Relaxed point defects in InAsS4 (I-4)

Each is one defect in a periodic cell, named by the atoms that it adds and removes. Nearby atoms may have rearranged, and its site needn't be the most stable one. Unless it was free, the lattice is the bulk crystal's, which may come from another functional.

Ti in place of one In atom (As8In7S32Ti, charge +1), relaxed in r2SCAN+rVV10:
48
Lattice="-11.4067 0 0 0 -11.4067 0 -5.7033 -5.7033 9.3296" pbc="T T T"
In -5.732 -11.417 0.027
Ti -0.036 -11.391 0.017
In -5.718 -5.732 0.001
In -0.008 -5.722 0.008
S -1.279 -9.807 1.127
S -7.114 -4.007 1.133
S -1.45 -4.011 1.129
S -10.139 -1.519 1.12
S -7.162 -9.742 1.176
S -9.95 -7.353 1.211
S -4.312 -7.394 1.2
S -4.275 -1.653 1.183
As -5.728 -8.582 2.336
As -11.476 -2.858 2.327
As -5.693 -2.859 2.31
As -11.33 -8.53 2.376
S -12.632 -7.161 3.433
S -10.181 -4.241 3.371
S -6.873 -12.844 3.464
S -4.535 -10.012 3.462
S -6.875 -7.164 3.529
S -4.528 -4.284 3.471
S -12.58 -12.873 3.565
S -10.238 -9.951 3.589
In -8.56 -14.23 4.633
In -2.869 -8.604 4.643
In -2.901 -14.275 4.696
In -8.518 -8.563 4.752
S -9.957 -12.565 5.826
S -4.293 -12.57 5.84
S -4.286 -6.891 5.785
S -7.18 -4.543 5.793
S -12.849 -10.228 5.867
S -7.098 -10.228 5.915
S -12.896 -4.52 5.935
S -9.974 -6.958 5.983
As -14.273 -11.412 7.01
As -8.526 -11.438 7.024
As -14.28 -5.793 7.004
As -8.593 -5.644 7.013
S -15.583 -15.838 8.231
S -9.76 -15.672 8.192
S -7.35 -12.873 8.162
S -13.102 -12.842 8.153
S -15.453 -10 8.175
S -9.707 -10.04 8.193
S -13.113 -7.164 8.196
S -7.284 -6.986 8.237

Ti in place of one In atom (As8In7S32Ti, charge -1), loosely relaxed in r2SCAN+rVV10:
48
Lattice="-11.4067 0 0 0 -11.4067 0 -5.7033 -5.7033 9.3296" pbc="T T T"
Ti -11.101 -11.33 0.608
S -1.387 -9.668 0.958
S -7.133 -9.745 1.097
S -4.291 -7.399 1.06
S -10.069 -7.236 1.17
S -7.12 -4.05 1.157
S -1.368 -4.016 1.236
S -4.339 -1.657 1.197
S -9.782 -1.625 1.687
As -5.693 -8.581 2.237
As -11.568 -8.41 2.229
As -5.713 -2.887 2.353
As -11.339 -2.922 2.486
S -10.37 -9.936 3.251
S -4.493 -9.986 3.39
S -6.861 -7.173 3.404
S -4.497 -4.34 3.424
S -12.739 -7.052 3.454
S -6.867 -12.966 3.611
S -12.617 -12.914 3.573
S -10.353 -4.426 3.72
In -8.678 -8.528 4.483
In -2.936 -8.522 4.652
In -2.916 -2.91 4.69
In -8.564 -3.042 4.802
S -10.037 -6.788 5.496
S -9.956 -12.534 5.723
S -4.302 -12.562 5.81
S -12.887 -10.187 5.798
S -7.219 -10.095 5.761
S -4.382 -6.894 5.844
S -12.979 -4.573 5.952
S -7.157 -4.624 5.982
As -8.584 -11.346 6.905
As -14.286 -11.38 6.959
As -8.541 -6.03 7.058
As -14.368 -5.805 7.09
S -9.814 -15.827 7.986
S -7.381 -12.751 8.049
S -13.117 -12.787 8.134
S -15.484 -9.927 8.057
S -9.749 -9.938 8.101
S -13.128 -7.231 8.159
S -15.444 -15.837 8.402
S -6.576 -7 8.872
In -5.749 -11.313 9.244
In -11.435 -5.737 9.224
In -11.397 -11.388 9.278

Ti in place of one In atom (As8In7S32Ti, charge -3), loosely relaxed in r2SCAN+rVV10:
48
Lattice="-11.4067 0 0 0 -11.4067 0 -5.7033 -5.7033 9.3296" pbc="T T T"
In -11.422 -5.746 0.029
In -5.682 -5.576 0.019
Ti -10.465 -11.211 0.174
S -0.924 -10.01 1.008
S -4.592 -1.565 1.13
S -9.911 -7.383 1.169
S -7.226 -3.969 1.157
S -4.313 -7.118 1.303
S -1.405 -4.246 1.334
S -8.062 -10.679 1.483
S -9.229 -12.429 1.678
As -5.897 -8.544 1.992
As -11.207 -2.901 2.151
As -11.326 -8.583 2.326
As -5.801 -2.854 2.389
S -4.61 -9.968 3.17
S -12.509 -12.892 3.33
S -12.695 -7.2 3.253
S -4.483 -4.257 3.365
S -6.893 -7.13 3.465
S -10.305 -4.352 3.642
S -10.282 -9.804 3.774
S -6.822 -13.061 3.869
In -2.993 -8.629 4.403
In -2.76 -2.823 4.479
In -8.542 -8.32 4.808
In -8.658 -3.079 4.905
S -4.402 -6.878 5.441
S -12.845 -4.721 5.407
S -4.212 -12.578 5.748
S -9.936 -12.484 5.808
S -12.903 -10.142 5.759
S -7.133 -10.098 5.914
S -10.043 -6.844 6.024
S -7.4 -4.527 6.402
As -14.339 -5.753 6.606
As -14.258 -11.376 6.925
As -8.536 -11.342 7.013
As -8.822 -5.781 7.602
S -15.333 -15.577 7.683
S -13.312 -7.231 7.82
S -7.354 -12.824 8.09
S -12.988 -12.724 8.076
S -15.497 -10.022 8.115
S -9.711 -9.892 8.144
S -10.406 -15.632 8.174
S -5.931 -7.014 8.577
In -11.946 -5.748 9.297

Ti in place of one In atom (As8In7S32Ti, charge -2, atomic moments summing to 0.7 μB), loosely relaxed in r2SCAN+rVV10:
48
Lattice="-11.4067 0 0 0 -11.4067 0 -5.7033 -5.7033 9.3296" pbc="T T T"
In -11.39 -5.733 0.005
In -6.221 -0.048 0.036
Ti -10.454 -11.235 0.237
S -0.958 -10.079 1.011
S -9.919 -7.423 1.124
S -7.22 -3.949 1.14
S -4.341 -7.125 1.238
S -4.55 -1.562 1.165
S -1.394 -4.296 1.406
S -8.063 -10.721 1.555
S -9.2 -1.061 1.705
As -5.935 -8.517 1.969
As -11.36 -8.597 2.273
As -11.27 -2.956 2.267
As -5.78 -2.874 2.38
S -4.659 -9.959 3.126
S -12.751 -7.222 3.175
S -4.465 -4.289 3.345
S -12.461 -12.92 3.453
S -6.876 -7.098 3.457
S -10.131 -4.408 3.625
S -10.32 -9.788 3.758
S -6.791 -13.081 3.878
In -3.038 -8.638 4.365
In -2.827 -2.827 4.527
In -8.571 -8.3 4.72
In -8.582 -3.056 4.985
S -12.859 -4.686 5.444
S -4.382 -6.874 5.475
S -4.249 -12.553 5.738
S -12.937 -10.148 5.706
S -10.079 -6.622 5.746
S -9.92 -12.458 5.776
S -7.15 -9.997 5.911
S -7.378 -4.521 6.527
As -14.299 -5.786 6.643
As -14.275 -11.361 6.917
As -8.537 -11.283 6.981
As -8.912 -5.806 7.508
S -15.322 -15.634 7.739
S -13.229 -7.245 7.84
S -13.011 -12.724 8.049
S -7.364 -12.759 8.073
S -15.505 -9.98 8.097
S -9.736 -9.862 8.12
S -10.384 -15.647 8.207
S -5.856 -7.131 8.703
In -11.412 -11.27 9.307

Ti in place of one In atom (As8In7S32Ti, atomic moments summing to 0.8 μB), loosely relaxed in r2SCAN+rVV10:
48
Lattice="-11.4067 0 0 0 -11.4067 0 -5.7033 -5.7033 9.3296" pbc="T T T"
In -5.719 -11.413 0.021
In -11.413 -5.716 0.022
In -5.716 -5.723 0.009
S -1.302 -9.834 1.136
S -1.452 -4.029 1.143
S -10.121 -1.52 1.11
S -7.148 -9.735 1.176
S -4.302 -7.379 1.207
S -9.953 -7.345 1.207
S -7.112 -4.009 1.15
S -4.27 -1.649 1.2
As -11.358 -8.55 2.339
As -5.717 -8.577 2.341
As -11.452 -2.844 2.302
As -5.693 -2.85 2.323
S -10.212 -4.254 3.404
S -12.594 -12.875 3.541
S -6.892 -12.847 3.469
S -4.523 -10.002 3.469
S -12.602 -7.157 3.46
S -6.871 -7.165 3.528
S -4.536 -4.271 3.495
S -10.218 -9.949 3.556
In -2.845 -8.586 4.639
In -8.581 -2.843 4.63
In -8.547 -8.549 4.738
In -14.276 -2.874 4.703
S -9.963 -12.559 5.819
S -4.284 -12.579 5.843
S -4.246 -6.888 5.788
S -7.181 -4.511 5.816
S -12.844 -10.235 5.861
S -7.112 -10.208 5.907
S -9.988 -6.889 5.888
S -12.839 -4.519 5.881
As -14.27 -11.41 7.006
As -8.535 -11.425 7.012
As -14.241 -5.754 6.998
As -8.582 -5.667 7.016
S -15.541 -15.817 8.194
S -9.769 -15.675 8.176
S -7.359 -12.851 8.159
S -13.094 -12.834 8.157
S -15.451 -10 8.168
S -9.727 -10.026 8.175
S -13.059 -7.155 8.163
S -7.273 -7.003 8.205
Ti -5.72 -17.089 9.313

One interstitial Cu atom (As8CuIn8S32), relaxed in r2SCAN+rVV10 with the lattice free:
49
Lattice="-11.2801 -0.0331 -0.0174 -0.0331 -11.3107 -0.0175 -5.6091 5.6533 9.4988" pbc="T T T"
In -5.611 -5.617 0.014
In -5.641 -0.017 -0.002
S -1.42 -3.959 1.09
S -9.848 -1.643 1.137
S -7.071 -9.665 1.18
S -1.425 -9.691 1.217
S -9.861 -7.371 1.19
S -4.222 -7.339 1.162
S -7.081 -4.012 1.241
S -4.264 -1.651 1.256
As -11.27 -2.858 2.241
As -11.278 -8.549 2.333
As -5.645 -8.489 2.334
As -5.685 -2.825 2.41
S -12.59 -1.412 3.31
S -10.151 -4.288 3.413
S -6.814 -7.062 3.483
S -9.968 1.339 3.501
S -4.438 1.388 3.509
S -12.406 -7.152 3.56
S -4.488 -4.237 3.567
S -6.857 -1.426 3.605
In -2.864 -8.493 4.7
In -14.09 -2.867 4.72
In -8.56 -2.868 4.72
Cu -11.261 -0.127 4.695
In -8.362 2.837 4.81
S -9.89 -6.825 5.9
S -4.228 -6.825 5.929
S -12.642 -4.473 5.92
S -7.087 -4.507 5.893
S -4.163 -1.118 5.92
S -10.144 -1.541 6.034
S -12.622 1.218 6.007
S -6.917 1.304 6.028
As -14.078 -5.672 7.062
As -8.476 -5.667 7.092
As -8.464 0.019 7.071
As -14.044 -0.053 7.15
S -15.262 -4.249 8.215
S -9.613 -4.265 8.307
S -12.882 -1.438 8.336
S -7.262 -1.422 8.286
S -15.21 1.368 8.304
S -9.608 1.462 8.35
S -12.886 4.227 8.265
S -7.272 4.233 8.286
In -5.641 -5.639 9.405
In -5.63 -0.042 9.461

One In vacancy (As10In9S40, net moment 1 μB), relaxed in r2SCAN+rVV10:
59
Lattice="0 -5.7033 9.3296 0 -5.7033 27.9887 -14.2584 2.8517 -13.9943" pbc="T T T"
S -12.821 1.641 -8.154
S -12.527 -1.442 -5.839
S -9.956 -1.177 -3.592
As -8.559 -0.009 -2.399
S -13.15 -1.45 -1.214
S -7.392 -1.441 -1.25
In -11.487 -0.038 -0.128
In -5.704 -0.039 -0.091
S -1.023 -0.045 0.146
S -4.305 -1.714 1.096
S -10.029 -1.638 1.129
As -5.709 -2.882 2.281
As -11.417 -2.832 2.298
S -10.22 -4.246 3.444
S -12.631 -1.435 3.447
S -6.873 -1.449 3.434
S -1.103 -1.439 3.445
In -2.768 -2.849 4.525
In -8.553 -2.846 4.622
S -12.882 -4.57 5.832
S -7.134 -4.525 5.792
S -4.228 -1.248 5.786
S -9.764 -4.317 8.08
S -4.006 -4.332 8.07
S -7.108 -4.061 10.417
S -12.83 -3.985 10.381
As -0.148 -3.005 11.471
As -11.353 -2.861 11.503
As -5.671 -2.904 11.572
S -10.251 -4.264 12.733
S -4.464 -4.33 12.696
In -8.549 -2.86 13.899
In -2.827 -2.899 13.9
S -9.985 -6.861 15.092
S -7.144 -4.525 15.095
S -1.433 -4.528 15.169
As -14.097 -5.58 16.124
As -2.84 -5.759 16.287
As -8.575 -5.682 16.255
S -1.624 -7.155 17.436
S -7.414 -7.104 17.425
S -9.788 -4.256 17.371
S -4.037 -4.339 17.427
S -13.123 -7.097 17.464
In -11.43 -5.695 18.561
In -5.705 -5.732 18.609
In -0.004 -5.718 18.676
S -4.268 -7.428 19.733
S -9.949 -7.313 19.768
S -7.127 -4.07 19.795
S -6.839 -7.185 22.066
S -1.138 -7.196 22.127
S -13.239 -8.553 23.468
S -4.309 -6.987 24.434
As -2.906 -5.732 25.495
S -1.734 -7.151 26.813
S -1.377 -9.726 29.166
S -4.502 -9.981 31.416
S -1.429 -10.314 33.698
